Relaxed structures: Fm-3m Au(110) on Pbam Pb3O4(100)

6 cells of Au(110) on 2 of Pb3O4(100), with [1-1-1] along [001]; the film is strained by −1.9% and −3.4% in the plane and +4.3% along its normal. The learned potential PET-MAD placed the film on the substrate, for up to three pairs of terminations. DFT then relaxed up to 6 Å on each side of the interface, with the rest of the substrate held and the rest of the film rigid, and the same atoms of each slab alone.

The interface (Au48O56Pb42), relaxed in r2SCAN+rVV10:
146
Lattice="6.878 0 0 0 9.8833 0 0 0 48" pbc="T T F"
O 1.724 1.006 6.582
O 5.163 1.006 6.582
O 0.002 8.006 6.613
O 3.441 8.006 6.613
Pb 0.003 0.054 7.499
Pb 3.442 0.054 7.499
Pb 1.721 3.101 7.632
Pb 5.16 3.101 7.632
Pb 1.721 6.942 7.593
Pb 5.16 6.942 7.593
O 0.003 1.98 8.633
O 3.442 1.98 8.633
O 1.72 8.987 8.676
O 5.159 8.987 8.676
O 1.72 4.048 9.875
O 5.159 4.048 9.875
O 3.436 6.847 9.963
O 6.875 6.847 9.963
Pb 1.723 1.833 10.959
Pb 5.162 1.833 10.959
Pb 0 4.949 10.99
Pb 3.439 4.949 10.99
Pb 1.717 8.053 10.993
Pb 5.156 8.053 10.993
O 0 3.029 11.992
O 3.439 3.029 11.992
O 1.72 5.833 12.089
O 5.159 5.833 12.089
O 1.72 0.891 13.278
O 5.159 0.891 13.278
O 0 7.971 13.375
O 3.439 7.971 13.375
Pb 1.72 3.094 14.333
Pb 5.159 3.094 14.333
Pb 0 0 14.386
Pb 3.439 0 14.386
Pb 1.72 6.789 14.438
Pb 5.159 6.789 14.438
O 0 1.912 15.396
O 3.439 1.912 15.396
O 1.72 8.992 15.493
O 5.159 8.992 15.493
O 1.72 4.051 16.682
O 5.159 4.051 16.682
O 0 6.854 16.779
O 3.439 6.854 16.779
Pb 1.72 1.848 17.737
Pb 5.159 1.848 17.737
Pb 0 4.942 17.79
Pb 3.439 4.942 17.79
Pb 1.72 8.036 17.842
Pb 5.159 8.036 17.842
O 0 3.029 18.8
O 3.439 3.029 18.8
O 1.72 5.833 18.897
O 5.159 5.833 18.897
O 1.72 0.891 20.086
O 5.159 0.891 20.086
O 0 7.971 20.183
O 3.439 7.971 20.183
Pb 1.72 3.094 21.141
Pb 5.159 3.094 21.141
Pb 0 0 21.194
Pb 3.439 0 21.194
Pb 1.72 6.789 21.246
Pb 5.159 6.789 21.246
O 0 1.912 22.204
O 3.439 1.912 22.204
O 1.72 8.992 22.301
O 5.159 8.992 22.301
O 1.72 4.051 23.49
O 5.159 4.051 23.49
O 0 6.854 23.587
O 3.439 6.854 23.587
Pb 1.717 1.842 24.455
Pb 5.155 1.848 24.585
Pb 3.443 4.933 24.6
Pb 6.872 4.937 24.596
Pb 1.72 8.025 24.635
Pb 5.157 8.018 24.655
O 0.019 3.023 25.602
O 3.414 3.026 25.619
O 1.718 5.81 25.705
O 5.156 5.807 25.721
O 1.693 0.912 26.792
O 5.157 0.93 26.858
O 3.439 7.932 26.905
O 6.867 7.828 26.976
Pb 1.678 3.037 27.778
Pb 0.004 9.829 27.923
Pb 3.423 9.88 27.91
Pb 1.733 6.742 27.99
Pb 5.125 6.763 28.046
Pb 5.127 3.061 28.063
O 0.003 1.887 28.923
O 3.377 1.927 28.918
O 1.752 8.953 28.991
O 5.153 8.966 28.992
Au 4.928 4.684 30.779
Au 0.267 6.323 30.828
Au 2.643 3.094 30.909
Au 2.551 7.966 30.972
Au 0.345 1.407 31.099
Au 4.854 9.663 31.115
Au 0.309 3.926 32.333
Au 2.61 5.507 32.278
Au 4.881 7.116 32.334
Au 2.592 0.596 32.445
Au 4.881 2.281 32.408
Au 0.298 8.77 32.419
Au 0.298 1.42 33.919
Au 2.577 3.103 33.911
Au 4.888 4.705 33.913
Au 0.303 6.336 33.907
Au 2.611 7.945 33.904
Au 4.882 9.637 33.932
Au 2.589 0.58 35.424
Au 4.877 2.24 35.416
Au 0.296 3.883 35.407
Au 2.592 5.527 35.41
Au 4.893 7.164 35.411
Au 0.306 8.815 35.411
Au 0.299 1.408 36.928
Au 2.592 3.055 36.928
Au 4.885 4.702 36.928
Au 0.299 6.349 36.928
Au 2.592 7.996 36.928
Au 4.885 9.644 36.928
Au 2.593 0.585 38.432
Au 4.886 2.232 38.432
Au 0.3 3.879 38.432
Au 2.593 5.526 38.432
Au 4.886 7.174 38.432
Au 0.3 8.821 38.432
Au 0.3 1.405 40.034
Au 2.592 3.052 40.034
Au 4.885 4.699 40.034
Au 0.3 6.346 40.034
Au 2.592 7.993 40.034
Au 4.885 9.641 40.034
Au 2.593 0.58 41.418
Au 4.886 2.228 41.418
Au 0.3 3.875 41.418
Au 2.593 5.522 41.418
Au 4.886 7.169 41.418
Au 0.3 8.816 41.418

The strained slab of Fm-3m Au(110) alone (Au48), relaxed in r2SCAN+rVV10:
48
Lattice="6.878 0 0 0 9.8833 0 0 0 24" pbc="T T F"
Au 0.293 1.411 6.799
Au 2.586 3.058 6.799
Au 4.878 4.705 6.799
Au 0.293 6.352 6.799
Au 2.586 7.999 6.799
Au 4.878 9.647 6.799
Au 2.586 0.587 8.173
Au 4.878 2.234 8.173
Au 0.293 3.881 8.173
Au 2.586 5.529 8.173
Au 4.878 7.176 8.173
Au 0.293 8.823 8.173
Au 0.293 1.411 9.762
Au 2.585 3.058 9.762
Au 4.878 4.705 9.762
Au 0.293 6.353 9.762
Au 2.585 8 9.762
Au 4.878 9.647 9.762
Au 2.585 0.588 11.239
Au 4.878 2.235 11.239
Au 0.293 3.882 11.239
Au 2.585 5.53 11.239
Au 4.878 7.177 11.239
Au 0.293 8.824 11.239
Au 0.293 1.412 12.77
Au 2.586 3.06 12.77
Au 4.878 4.707 12.77
Au 0.293 6.354 12.77
Au 2.586 8.001 12.77
Au 4.878 9.649 12.77
Au 2.587 0.59 14.274
Au 4.879 2.237 14.274
Au 0.294 3.884 14.274
Au 2.587 5.531 14.274
Au 4.879 7.179 14.274
Au 0.294 8.826 14.274
Au 0.293 1.409 15.876
Au 2.586 3.057 15.876
Au 4.879 4.704 15.876
Au 0.293 6.351 15.876
Au 2.586 7.998 15.876
Au 4.879 9.646 15.876
Au 2.587 0.585 17.26
Au 4.879 2.232 17.26
Au 0.294 3.879 17.26
Au 2.587 5.527 17.26
Au 4.879 7.174 17.26
Au 0.294 8.821 17.26
